Relaxed structures: Im-3m Li(110) on P63/mmc ScTe(10-11)

14 cells of Li(110) on 2 of ScTe(10-11), with [1-12] along [1-210]; the film is strained by +2.1% and −4.2% in the plane and +1.7% along its normal. The learned potential PET-MAD placed the film on the substrate, for up to three pairs of terminations. DFT then relaxed up to 6 Å on each side of the interface, with the rest of the substrate held and the rest of the film rigid, and the same atoms of each slab alone.

The strained slab of Im-3m Li(110) alone (Li70), relaxed in r2SCAN+rVV10:
70
Lattice="-8.2443 0 0 -2.0611 -14.175 0 0 0 23.04" pbc="T T F"
Li -6.965 -13.35 6.681
Li -9.76 -12.342 6.693
Li -4.315 -11.324 6.689
Li -7.104 -10.308 6.683
Li -1.661 -9.31 6.688
Li -4.46 -8.28 6.69
Li -7.26 -7.278 6.67
Li -1.822 -6.265 6.698
Li -4.622 -5.235 6.671
Li -7.426 -4.232 6.676
Li -1.976 -3.228 6.682
Li -4.768 -2.199 6.677
Li -7.554 -1.204 6.685
Li -2.093 -0.186 6.69
Li -2.769 -13.439 9.09
Li -5.564 -12.437 9.084
Li -8.356 -11.408 9.079
Li -2.911 -10.405 9.085
Li -5.701 -9.401 9.085
Li -8.495 -8.376 9.077
Li -3.048 -7.38 9.09
Li -5.84 -6.359 9.075
Li -8.635 -5.342 9.09
Li -3.197 -4.346 9.079
Li -5.994 -3.319 9.075
Li -0.556 -2.298 9.075
Li -3.357 -1.302 9.077
Li -6.16 -0.265 9.082
Li -6.944 -13.373 11.526
Li -9.742 -12.36 11.526
Li -4.294 -11.348 11.526
Li -7.092 -10.335 11.526
Li -1.644 -9.323 11.526
Li -4.442 -8.31 11.526
Li -7.239 -7.298 11.526
Li -1.792 -6.285 11.526
Li -4.589 -5.273 11.526
Li -7.386 -4.26 11.526
Li -1.939 -3.248 11.526
Li -4.736 -2.235 11.526
Li -7.533 -1.223 11.526
Li -2.086 -0.21 11.526
Li -2.814 -13.379 13.974
Li -5.611 -12.367 13.974
Li -8.408 -11.354 13.974
Li -2.961 -10.342 13.974
Li -5.758 -9.329 13.974
Li -8.555 -8.317 13.974
Li -3.108 -7.304 13.974
Li -5.905 -6.292 13.974
Li -8.702 -5.279 13.974
Li -3.255 -4.267 13.974
Li -6.053 -3.254 13.974
Li -0.605 -2.242 13.974
Li -3.402 -1.229 13.974
Li -6.2 -0.217 13.974
Li -6.942 -13.374 16.37
Li -9.739 -12.361 16.37
Li -4.292 -11.349 16.37
Li -7.089 -10.336 16.37
Li -1.642 -9.324 16.37
Li -4.439 -8.311 16.37
Li -7.236 -7.299 16.37
Li -1.789 -6.286 16.37
Li -4.586 -5.274 16.37
Li -7.383 -4.261 16.37
Li -1.936 -3.249 16.37
Li -4.733 -2.236 16.37
Li -7.53 -1.224 16.37
Li -2.083 -0.211 16.37

The interface (Li70Sc32Te32), relaxed in r2SCAN+rVV10:
134
Lattice="-8.2443 0 0 -2.0611 -14.175 0 0 0 38.4" pbc="T T F"
Te -8.247 -7.552 6.784
Te -4.125 -7.552 6.784
Sc -6.187 -5.646 7.752
Sc -2.064 -5.646 7.752
Te -8.245 -3.537 7.934
Te -4.123 -3.537 7.934
Sc -8.243 -12.088 8.262
Sc -4.121 -12.088 8.262
Sc -6.188 -9.078 8.285
Sc -2.065 -9.078 8.285
Sc -6.185 -1.834 9.127
Sc -2.063 -1.834 9.127
Te -6.184 -13.869 9.462
Te -2.061 -13.869 9.462
Te -8.245 -10.085 10.117
Te -4.123 -10.085 10.117
Te -6.185 -6.69 10.321
Te -2.062 -6.69 10.321
Sc -8.246 -4.577 10.737
Sc -4.124 -4.577 10.737
Sc -6.183 -11.607 11.464
Sc -2.061 -11.607 11.464
Te -6.185 -2.757 11.722
Te -2.063 -2.757 11.722
Sc -8.245 -7.975 11.994
Sc -4.123 -7.975 11.994
Sc -8.244 -0.814 12.413
Sc -4.122 -0.814 12.413
Te -8.244 -12.954 13.113
Te -4.122 -12.954 13.113
Te -6.183 -9.335 13.401
Te -2.061 -9.335 13.401
Te -8.244 -5.717 13.689
Te -4.122 -5.717 13.689
Sc -6.183 -3.681 14.389
Sc -2.061 -3.681 14.389
Sc -4.119 -10.658 14.912
Sc -8.254 -10.648 14.91
Te -8.243 -1.734 15.137
Te -4.129 -1.746 15.13
Sc -6.195 -7.109 15.339
Sc -2.06 -7.127 15.311
Sc -4.141 -14.113 16.128
Sc -8.239 -14.116 16.188
Te -6.196 -12.021 16.537
Te -2.064 -12.047 16.555
Te -8.256 -8.512 16.785
Te -4.129 -8.509 16.753
Te -6.174 -4.761 17.091
Te -2.055 -4.823 17.09
Sc -8.298 -2.792 17.783
Sc -4.058 -2.763 17.792
Sc -2.103 -9.656 18.391
Sc -6.171 -9.61 18.405
Sc -8.162 -6.302 18.495
Sc -4.18 -6.322 18.461
Te -6.204 -1.197 18.946
Te -2.053 -1.041 18.95
Sc -6.297 -13.249 19.086
Sc -1.986 -13.231 19.153
Te -4.17 -11.253 19.885
Te -8.267 -11.134 19.87
Li -2.076 -4.372 19.895
Li -6.046 -4.114 19.999
Te -2.061 -7.256 20.233
Te -6.14 -7.315 20.422
Li -8.261 -2.699 21.256
Li -8.256 -8.896 21.475
Li -3.015 -1.955 21.474
Li -8.297 -5.827 21.697
Li -4.093 -5.522 21.696
Li -5.695 -0.937 21.684
Li -4.849 -13.04 21.937
Li -2.261 -11.163 21.879
Li -5.24 -9.74 21.89
Li -7.819 -12.316 22.174
Li -0.181 -0.004 22.35
Li -2.632 -8.039 22.663
Li -1.494 -4.027 23.919
Li -6.51 -7.952 24.091
Li -4.316 -3.054 24.087
Li -6.444 -14.141 24.203
Li -6.792 -4.907 24.247
Li -7.115 -1.937 24.275
Li -3.651 -12.145 24.44
Li -9.195 -10.039 24.369
Li -1.728 -1.066 24.39
Li -9.198 -13.081 24.539
Li -6.429 -11.082 24.451
Li -3.856 -9.288 24.647
Li -1.021 -6.963 24.56
Li -3.939 -6.13 24.604
Li -2.457 -13.876 26.84
Li -5.254 -12.864 26.84
Li -8.051 -11.851 26.84
Li -2.604 -10.839 26.84
Li -5.401 -9.826 26.84
Li -8.198 -8.814 26.84
Li -2.751 -7.801 26.84
Li -5.548 -6.789 26.84
Li -8.346 -5.776 26.84
Li -2.898 -4.764 26.84
Li -5.696 -3.751 26.84
Li -8.493 -2.739 26.84
Li -3.046 -1.726 26.84
Li -5.843 -0.714 26.84
Li -6.57 -13.883 29.288
Li -9.368 -12.87 29.288
Li -3.92 -11.858 29.288
Li -6.718 -10.845 29.288
Li -9.515 -9.833 29.288
Li -4.068 -8.82 29.288
Li -6.865 -7.808 29.288
Li -1.418 -6.795 29.288
Li -4.215 -5.783 29.288
Li -7.012 -4.77 29.288
Li -1.565 -3.758 29.288
Li -4.362 -2.745 29.288
Li -7.159 -1.733 29.288
Li -1.712 -0.72 29.288
Li -2.454 -13.877 31.685
Li -5.251 -12.865 31.685
Li -8.048 -11.852 31.685
Li -2.601 -10.84 31.685
Li -5.398 -9.827 31.685
Li -8.196 -8.815 31.685
Li -2.748 -7.802 31.685
Li -5.546 -6.79 31.685
Li -8.343 -5.777 31.685
Li -2.896 -4.765 31.685
Li -5.693 -3.752 31.685
Li -8.49 -2.74 31.685
Li -3.043 -1.727 31.685
Li -5.84 -0.715 31.685
